Relaxed structures: amorphous Al59Ge27Si14 oxide

A learned potential made each cell by melting and quenching, and DFT then relaxed it at 0 K.

A cell of the glass, with its volume free (Al22Ge10O63Si5), relaxed in r2SCAN+rVV10:
100
Lattice="10.3781 0 0 0 10.3781 0 0 0 10.3781" pbc="T T T"
Al 7.547 1.151 0.036
O 10.374 4.342 0.011
O 4.62 5.572 0.111
O 3.001 9.061 0.114
O 5.786 0.655 0.165
Al 9.14 5.784 0.329
O 8.578 7.574 0.273
Si 1.709 10.096 0.311
O 0.532 9.011 0.774
O 2.73 3.676 0.905
O 7.643 5.2 1.064
Ge 5.677 9.463 1.067
O 8.179 2.186 1.199
Al 1.216 4.736 1.238
Al 8.96 9.05 1.198
O 1.85 0.973 1.273
O 2.406 6.213 1.359
O 10.37 6.181 1.596
Al 1.187 7.459 1.613
Al 4.124 6.105 1.761
O 5.585 7.257 1.989
O 7.216 9.493 1.958
Ge 2.511 2.356 2.181
Ge 6.735 5.884 2.324
O 4.392 2.163 2.392
O 4.516 9.589 2.416
O 5.237 4.852 2.496
O 1.108 3.488 2.616
Si 8.157 2.297 2.767
O 9.327 8.936 2.956
O 1.464 8.12 3.176
O 9.032 3.531 3.34
O 6.774 3.065 3.38
O 8.526 0.959 3.521
O 3.755 6.774 3.508
Al 4.346 0.67 3.649
Ge 5.017 3.449 3.624
Al 4.774 8.258 3.704
Al 7.534 9.88 3.738
O 2.555 1.403 3.782
O 7.587 5.882 3.899
O 3.271 4.045 3.992
Si 0.189 8.641 3.975
Al 0.192 3.826 4.115
O 6.081 0.426 4.215
O 6.423 8.188 4.313
O 1.127 5.417 4.528
Ge 2.889 5.692 4.604
Al 7.732 4.116 4.669
O 3.775 9.524 4.748
O 9.836 7.378 4.799
O 4.614 2.105 4.931
Al 7.883 7.448 4.97
O 0.763 9.739 5.014
O 5.708 4.481 5.181
Al 2.755 2.501 5.279
O 8.343 9.266 5.311
O 0.849 2.714 5.371
O 9.384 4.568 5.375
Al 6.22 1.462 5.684
O 7.612 2.65 5.766
Ge 10.24 6 5.849
Ge 2.346 9.831 5.755
O 3.252 6.478 6.067
O 2.514 1.092 6.471
O 3.223 3.744 6.514
O 8.345 6.541 6.466
Ge 4.963 4.073 6.778
Si 8.354 9.987 6.791
O 6.934 0.378 6.902
O 9.625 0.662 6.935
Ge 0.059 2.189 6.894
O 5.572 2.434 7.221
O 2.183 8.843 7.183
O 0.838 5.738 7.27
Al 7.603 2.903 7.552
O 6.971 4.553 7.552
O 9.364 3.321 7.745
Al 2.776 5.942 7.673
Si 7.823 5.883 7.866
O 8.447 8.836 7.878
O 1.251 2.664 8.138
O 4.536 5.188 8.106
O 4.166 0.188 8.304
Al 2.66 1.546 8.284
O 6.783 6.91 8.553
O 3.677 7.415 8.558
Al 0.399 4.377 8.666
Ge 3.166 9.127 8.654
Al 5.352 1.472 8.872
O 9.069 5.671 8.854
O 7.099 2.068 9.023
O 2.164 4.981 9.049
O 1.711 0.227 9.128
O 3.903 2.541 9.183
Al 5.16 6.705 9.242
Al 7.659 8.433 9.369
Al 3.593 4.215 9.789
O 5.841 8.435 10.005
O 8.374 10.022 10.179

A cell of the glass, with its volume free (Al22Ge10O63Si5), relaxed in r2SCAN+rVV10:
100
Lattice="10.4412 0 0 0 10.4412 0 0 0 10.4412" pbc="T T T"
Ge 4.006 2.945 0.033
Ge 7.484 2.584 0.087
O 8.43 1.181 0.157
O 5.834 1.94 0.185
Al 0.898 3.31 0.236
O 2.614 4.031 0.235
O 8.827 6.228 0.28
Al 0.994 8.605 0.255
O 2.194 9.947 0.258
Ge 6.822 7.489 1.143
O 7.451 3.907 1.295
O 4.93 4.443 1.271
O 3.845 1.656 1.432
O 1.103 1.772 1.356
O 9.881 3.556 1.441
O 7.805 8.942 1.402
Ge 8.868 5.047 1.553
O 0.979 7.736 1.671
Al 2.434 0.641 1.8
Al 5.522 1.36 1.872
O 5.269 7.888 1.913
O 7.19 6.193 2.295
Al 10.099 1.996 2.396
O 9.181 0.562 2.574
Al 6.128 4.409 2.658
O 3.482 9.665 2.656
O 1.78 5.17 2.851
Ge 0.767 6.56 2.884
O 6.329 0.25 2.97
O 5.941 2.641 2.979
O 9.53 5.922 2.981
Si 4.291 8.281 3.096
Al 7.972 9.898 3.07
O 2.348 1.013 3.619
O 3.263 7.188 3.728
O 4.846 4.943 3.853
O 0.066 2.707 3.959
Al 3.1 5.238 3.995
O 8.357 8.424 3.98
O 7.404 4.713 4.071
Al 7.946 6.548 4.065
O 0.733 7.635 4.268
Al 6.26 1.652 4.418
Al 3.616 10.35 4.387
O 4.9 8.941 4.501
Ge 1.56 2.272 4.606
O 2.886 3.444 4.768
O 6.283 6.753 4.994
O 7.67 0.911 5.126
Al 9.766 8.283 5.191
O 4.626 1.086 5.293
Ge 6.093 4.942 5.306
O 10.135 10.084 5.314
Al 2.177 7.68 5.366
O 5.943 3.098 5.521
O 2.548 9.459 5.473
O 2.286 5.855 5.559
O 8.933 6.691 5.61
Al 4.175 2.938 5.894
Al 5.495 8.004 6.001
O 1.686 1.508 6.196
Ge 1.13 10.238 6.269
O 4.476 4.757 6.435
O 3.903 7.35 6.614
O 0.71 8.213 6.621
Si 8.094 1.025 6.675
Si 3.316 5.827 6.845
O 5.909 9.586 6.859
O 9.144 2.23 7.021
O 6.97 4.856 6.97
Al 5.063 0.701 7.243
Al 8.238 6.213 7.165
O 6.891 7.519 7.309
O 8.447 9.947 7.303
O 6.734 1.499 7.522
O 4.516 2.395 7.517
Al 6.116 3.373 7.772
Si 7.143 9.034 7.845
O 9.442 4.909 7.972
O 2.555 5.372 8.128
O 1.156 10.155 8.11
O 3.94 10.206 8.233
Si 9.326 3.29 8.257
O 9.194 7.331 8.269
Al 0.092 8.508 8.289
O 7.739 3.352 8.964
Ge 2.576 0.302 9.101
O 10.413 2.743 9.26
O 5.086 4.106 9.257
Al 9.939 6.113 9.351
O 1.086 7.391 9.373
O 7.093 9.343 9.403
O 2.785 1.967 9.493
Al 2.193 5.705 9.791
O 9.982 9.287 9.939
O 6.331 6.664 10.113
O 0.612 5.09 10.217
O 3.585 6.586 10.343
Ge 4.974 5.583 10.352
Al 8.416 9.891 10.429

A cell of the glass, with its volume free (Al22Ge10O63Si5), relaxed in r2SCAN+rVV10:
100
Lattice="10.5902 0 0 0 10.5902 0 0 0 10.5902" pbc="T T T"
O 6.803 9.022 0.028
O 4.128 0.816 0.142
O 8.948 10.234 0.091
O 9.36 2.625 0.219
Al 3.921 9.512 0.243
O 6.722 6.373 0.424
O 5.199 3.095 0.461
Al 6.179 4.669 0.494
Ge 3.338 4.002 0.653
Si 0.419 5.385 0.681
O 2.296 9.237 0.852
O 4.437 5.368 1.057
O 0.78 6.852 1.113
Si 7.809 9.661 1.152
Al 1.289 0.022 1.442
O 7.614 4.193 1.394
O 0.003 1.162 1.665
O 2.928 2.736 1.724
O 0.204 4.317 1.84
O 7.23 0.434 1.851
Al 10.039 2.773 1.93
Al 1.71 7.98 1.937
O 4.711 9.836 1.868
Al 3.946 1.267 1.973
O 8.055 8.559 2.28
O 0.348 9.259 2.306
O 3.482 7.66 2.433
O 2.502 0.451 2.715
Ge 4.199 5.988 2.774
O 2.49 5.389 2.941
Al 7.839 4.197 3.104
Si 4.668 8.746 3.082
O 5.631 7.328 3.155
O 5.141 1.614 3.343
O 9.152 2.988 3.401
Ge 6.645 0.539 3.503
O 5.047 4.707 3.551
Al 7.464 7.56 3.628
O 1.306 7.603 3.758
O 7.973 5.821 3.855
Ge 10.48 8.737 3.917
O 6.003 9.518 4.033
Si 1.664 6.001 4.208
O 6.975 3.252 4.311
Al 5.266 3.222 4.378
O 3.693 9.234 4.429
Al 2.333 10.469 4.355
O 9.116 7.889 4.532
O 0.25 5.448 4.606
O 7.883 0.77 4.664
O 0.628 10.065 4.873
Al 8.482 2.473 5.064
Al 9.231 5.727 5.153
O 2.61 1.191 5.404
O 2.779 6.092 5.362
O 9.08 4.096 5.839
O 6.345 7.763 5.772
Al 5.013 9.04 5.755
O 4.639 2.93 5.98
O 10.113 1.863 6.116
O 5.171 0.18 6.421
Ge 3.856 1.499 6.499
Ge 10.543 0.243 6.647
O 7.452 2.248 6.661
O 8.642 6.607 6.727
Al 2.445 7.08 6.722
O 0.787 7.481 6.809
O 9.36 9.544 6.789
O 6.434 4.963 6.938
O 3.879 8.193 6.864
Ge 6.864 6.657 7.027
Al 10.182 3.456 7.079
Al 6.581 0.878 7.305
Al 9.808 7.862 7.313
O 1.435 10.398 7.38
O 1.101 4.03 7.681
Ge 7.202 3.61 7.844
O 3.417 1.434 8.235
O 7.117 10.15 8.227
O 2.946 6.364 8.323
O 8.938 3.575 8.36
O 5.95 2.121 8.479
O 6.048 7.35 8.513
O 9.742 0.712 8.604
Al 4.01 7.842 8.621
Al 2.231 4.762 8.726
Al 2.236 0.154 8.843
Ge 8.723 9.842 8.793
O 9.17 8.168 8.919
O 3.391 9.459 9.094
O 3.558 3.683 9.391
O 6.983 4.329 9.499
Ge 4.595 2.169 9.604
O 1.256 0.636 10.223
Al 8.677 4.09 10.152
O 9.84 5.365 10.185
Si 6.21 7.588 10.197
Al 10.094 1.088 10.401
O 4.592 7.856 10.358
O 1.844 4.838 10.505

A cell of the glass, with its volume free (Al22Ge10O65Si6), relaxed in r2SCAN+rVV10:
103
Lattice="10.6926 0 0 0 10.6926 0 0 0 10.6926" pbc="T T T"
O 3.395 3.154 0.075
Al 2.625 9.043 0.455
O 6.03 3.736 0.565
O 10.007 8.893 0.677
Al 9.732 5.147 0.775
O 1.137 1.873 0.882
O 0.845 4.722 0.895
O 4.096 9.759 1.041
Ge 2.068 3.47 1.159
O 8.366 4.1 1.354
O 4.618 6.98 1.414
O 9.009 0.885 1.575
O 1.815 7.943 1.685
O 2.897 4.997 2.055
Al 1.506 6.201 2.094
Ge 9.897 7.972 2.135
Al 6.77 3.943 2.156
O 10.377 6.285 2.154
O 6.222 9.515 2.515
Si 4.679 9.897 2.495
Al 1.331 1.222 2.597
O 6.576 5.612 2.65
O 1.952 10.338 2.697
O 2.364 2.739 2.83
O 8.278 7.822 2.848
O 7.086 2.224 2.875
O 4.609 0.752 3.072
O 5.018 3.371 3.098
Al 4.996 6.996 3.068
Al 8.737 1.318 3.255
Al 1.873 8.694 3.43
O 10.579 1.565 3.539
Ge 3.486 4.182 3.522
O 3.947 8.683 3.538
Si 5.609 1.898 3.577
Si 7.542 6.523 3.576
O 10.656 8.752 3.573
O 1.67 6.656 3.862
O 8.315 10.426 3.951
O 4.366 5.725 4.141
Al 6.994 9.176 4.058
O 6.33 7.467 4.169
O 8.462 5.66 4.477
O 10.624 4.227 4.736
Al 9.545 9.48 4.745
O 8.758 2.121 5.036
O 5.845 1.867 5.145
Al 10.53 2.499 5.065
O 2.709 4.302 5.085
Al 1.159 5.463 5.078
O 5.737 9.778 5.203
O 2.232 9.151 5.282
O 8.274 8.536 5.529
Al 4.075 8.992 5.521
Al 9.207 4.857 5.812
Ge 3.876 5.809 5.938
O 1.243 2.104 6.015
Al 7.302 2.32 5.998
O 10.394 10.168 6.045
O 10.396 6.264 6.231
O 4.316 7.443 6.214
O 7.473 4.028 6.324
O 2.135 5.939 6.589
Ge 1.154 9.509 6.639
Al 5.852 10.479 6.782
O 7.218 6.509 6.931
O 4.887 4.808 6.969
O 9.847 3.685 7.091
O 4.147 10.027 7.079
Ge 7.922 8.054 7.179
O 6.786 1.228 7.342
Si 1.871 1.763 7.407
Ge 6.55 5.004 7.515
Ge 0.804 6.59 7.582
O 1.673 0.121 7.682
O 6.735 9.253 7.763
O 3.37 1.767 7.927
O 1.172 8.255 7.871
O 9.174 8.055 8.369
Al 3.466 0.08 8.578
Ge 10.548 3.86 8.636
O 1.009 2.411 8.737
O 0.668 5.429 8.872
Al 6.143 1.602 8.955
O 5.276 3.057 8.987
O 7.321 4.658 9.004
O 5.216 0.111 9.295
Al 6.2 9.317 9.501
O 10.055 0.45 9.667
O 4.444 5.455 9.934
O 5.817 7.71 9.856
O 7.545 1.793 10.037
O 3.19 7.809 10.027
O 2.288 10.49 10.023
Al 0.949 0.989 10.05
O 9.593 3.748 10.06
Al 8.979 8.117 10.124
Si 4.742 3.905 10.236
O 7.775 9.626 10.272
Al 7.765 3.637 10.362
Si 4.512 6.996 10.502
Ge 8.658 0.468 10.674
O 8.97 6.506 10.689

A cell of the glass, with its volume free (Al22Ge10O63Si5), relaxed in r2SCAN+rVV10:
100
Lattice="10.721 0 0 0 10.721 0 0 0 10.721" pbc="T T T"
Al 7.092 10.348 0.056
Ge 10.322 0.636 0.329
Ge 5.68 2.445 0.328
O 5.04 4.227 0.433
O 0.499 9.834 0.363
O 3.198 9.226 0.694
O 6.182 0.739 0.969
O 0.616 4.044 1.104
O 5.576 6.424 1.079
O 2.095 1.871 1.179
Si 6.238 7.888 1.499
O 9.422 5.693 1.609
O 9.826 1.565 1.714
Ge 0.5 2.555 2.122
O 5.787 2.834 2.135
Al 5.479 4.682 2.18
O 7.67 7.795 2.155
O 5.263 8.798 2.342
Al 3.726 9.586 2.315
Ge 0.17 5.4 2.494
O 4.116 0.609 2.604
Al 5.802 1.121 2.688
O 1.87 5.751 2.767
Al 2.86 1.803 2.934
Al 8.465 6.439 2.923
O 6.945 5.271 3.03
O 3.113 3.508 3.092
O 7.099 0.281 3.448
O 1.145 1.379 3.364
O 10.661 3.758 3.463
O 4.557 5.367 3.562
O 2.897 9.119 3.738
Si 2.899 5.002 3.84
O 10.144 6.591 3.764
Ge 6.25 5.948 4.584
O 2.882 1.404 4.847
O 7.96 6.53 4.797
Al 3.596 8.022 4.827
O 5.578 1.825 4.888
O 5.441 7.563 4.88
O 2.844 6.483 4.959
Al 1.219 0.731 5.067
Ge 7.048 0.733 5.1
O 10.349 10.537 5.149
Al 0.394 3.714 5.193
O 2.039 4.358 5.2
Al 9.639 6.672 5.492
O 8.313 1.72 5.673
Ge 4.138 1.848 5.895
O 6.063 4.922 5.93
O 0.36 2.147 5.996
O 10.587 5.193 6.024
Al 1.571 6.002 6.103
O 0.568 7.582 6.188
Al 5.7 8.701 6.221
O 6.587 10.177 6.186
O 8.996 8.337 6.281
O 3.945 8.774 6.436
Ge 0.058 9.289 6.363
O 1.686 10.192 6.444
Al 9.708 1.148 6.53
O 4.04 3.369 6.785
O 4.038 0.73 7.214
Al 5.806 3.926 7.254
O 2.492 5.794 7.649
O 6.495 7.933 7.647
Si 8.192 7.885 7.639
Al 3.058 9.905 7.62
O 10.061 10.415 7.614
O 8.675 6.344 7.693
O 6.158 2.181 7.769
O 7.684 4.004 7.991
Al 3.22 4.234 8.119
O 8.817 1.575 8.213
Al 5.187 0.73 8.603
Si 7.549 2.468 8.613
O 4.917 4.647 8.641
Al 8.672 10.511 8.74
O 2.161 8.58 8.793
O 4.565 9.746 8.762
Si 8.452 5.22 8.856
O 8.555 8.76 8.888
O 6.837 0.105 9.076
Al 2.607 6.89 9.088
O 2.375 0.331 9.222
Al 5.531 8.406 9.176
O 2.099 3.515 9.273
O 9.831 4.703 9.426
O 4.451 7.009 9.465
O 7.218 5.826 9.764
O 4.466 1.805 9.912
O 0.31 1.766 9.956
Al 2.113 1.899 10.084
Al 0.732 4.594 10.135
Ge 5.484 5.611 10.109
O 7.223 2.713 10.179
O 1.629 6.072 10.193
Ge 2.03 9.659 10.26
O 8.789 10.686 10.538
O 6.408 8.69 10.718

A cell of the glass, with its volume free (Al22Ge10O63Si5), relaxed in r2SCAN+rVV10:
100
Lattice="10.5983 0 0 0 10.5983 0 0 0 10.5983" pbc="T T T"
O 9.428 8.666 0.437
O 9.3 3.845 0.629
Al 4.625 8.007 0.579
O 3.272 4.282 0.737
O 2.932 6.814 0.7
Ge 10.29 5.417 0.788
O 3.32 9.336 0.789
Al 6.547 0.321 0.859
O 9.838 0.983 0.854
Ge 0.961 1.379 0.964
O 4.872 1.253 1.121
Al 4.578 3.132 1.262
Si 2.623 5.505 1.622
O 7.514 1.765 1.659
Ge 3.701 0.149 1.806
Al 9.153 2.479 1.758
O 1.099 5.019 1.797
O 6.046 3.838 1.907
O 5.522 7.483 1.907
O 2.076 0.693 2.06
O 9.585 6.355 2.086
Ge 9.505 8.092 2.178
O 0.281 2.44 2.414
O 6.343 10.143 2.433
Si 6.843 2.805 2.832
O 3.711 2.952 2.891
O 3.4 5.694 2.994
Al 6.425 8.417 2.99
O 0.297 8.772 2.959
O 8.134 8.304 3.194
O 8.313 3.349 3.419
O 4.031 0.091 3.547
O 6.072 1.955 3.923
Al 5.853 0.208 4.032
Ge 3.791 4.302 3.966
Ge 0.462 1.989 4.127
O 9.673 0.89 4.347
Al 1.046 8.167 4.426
O 1.343 6.515 4.518
O 5.715 8.969 4.555
O 5.244 4.92 4.713
Si 2.942 0.096 4.838
O 1.929 1.365 4.762
O 0.015 3.483 4.889
O 2.262 9.293 4.898
Al 8.749 3.996 5.163
O 7.192 0.147 5.306
O 2.654 4.178 5.325
Al 0.86 5.085 5.287
O 9.617 5.549 5.448
Si 8.623 0.856 5.594
O 10.557 8.369 5.944
O 4.093 0.415 5.951
Al 6.678 9.074 5.995
O 7.327 4.475 6.124
Si 5.804 4.916 6.217
Al 9.278 7.062 6.244
O 8.656 2.359 6.274
O 7.834 7.911 6.265
O 9.082 10.536 6.813
O 1.208 4.998 7.05
O 5.617 6.388 6.983
Al 2.869 4.194 7.122
O 4.855 3.924 7.169
Ge 10.504 9.603 7.196
O 1.275 0.097 7.303
Ge 4.63 0.347 7.615
O 5.841 9.542 7.582
O 5.791 1.535 7.907
O 9.729 6.791 7.933
O 2.416 2.654 8.044
Al 8.903 2.483 8.075
Al 0.07 5.368 8.299
O 9.505 4.091 8.428
Ge 1.324 1.329 8.647
Al 5.829 3.146 8.649
O 3.105 5.04 8.733
Ge 6.021 6.559 8.681
O 3.391 0.153 8.835
O 10.104 1.409 8.795
O 9.834 9.173 8.773
O 2.106 8.081 8.957
O 7.309 7.795 9.064
O 7.549 2.801 9.162
O 6.582 4.98 9.194
Al 6.689 9.459 9.189
Al 9.109 7.604 9.44
Al 2.607 6.541 9.551
O 4.645 7.178 9.559
Al 2.999 3.545 9.713
Al 8.241 4.403 9.751
Al 2.507 9.519 9.754
O 0.85 5.696 9.88
O 7.77 0.007 10.025
O 4.664 2.989 9.953
O 1.122 0.014 10.105
Al 9.579 10.385 10.117
O 8.922 6.013 10.223
O 1.627 2.429 10.29
O 5.638 9.514 10.553
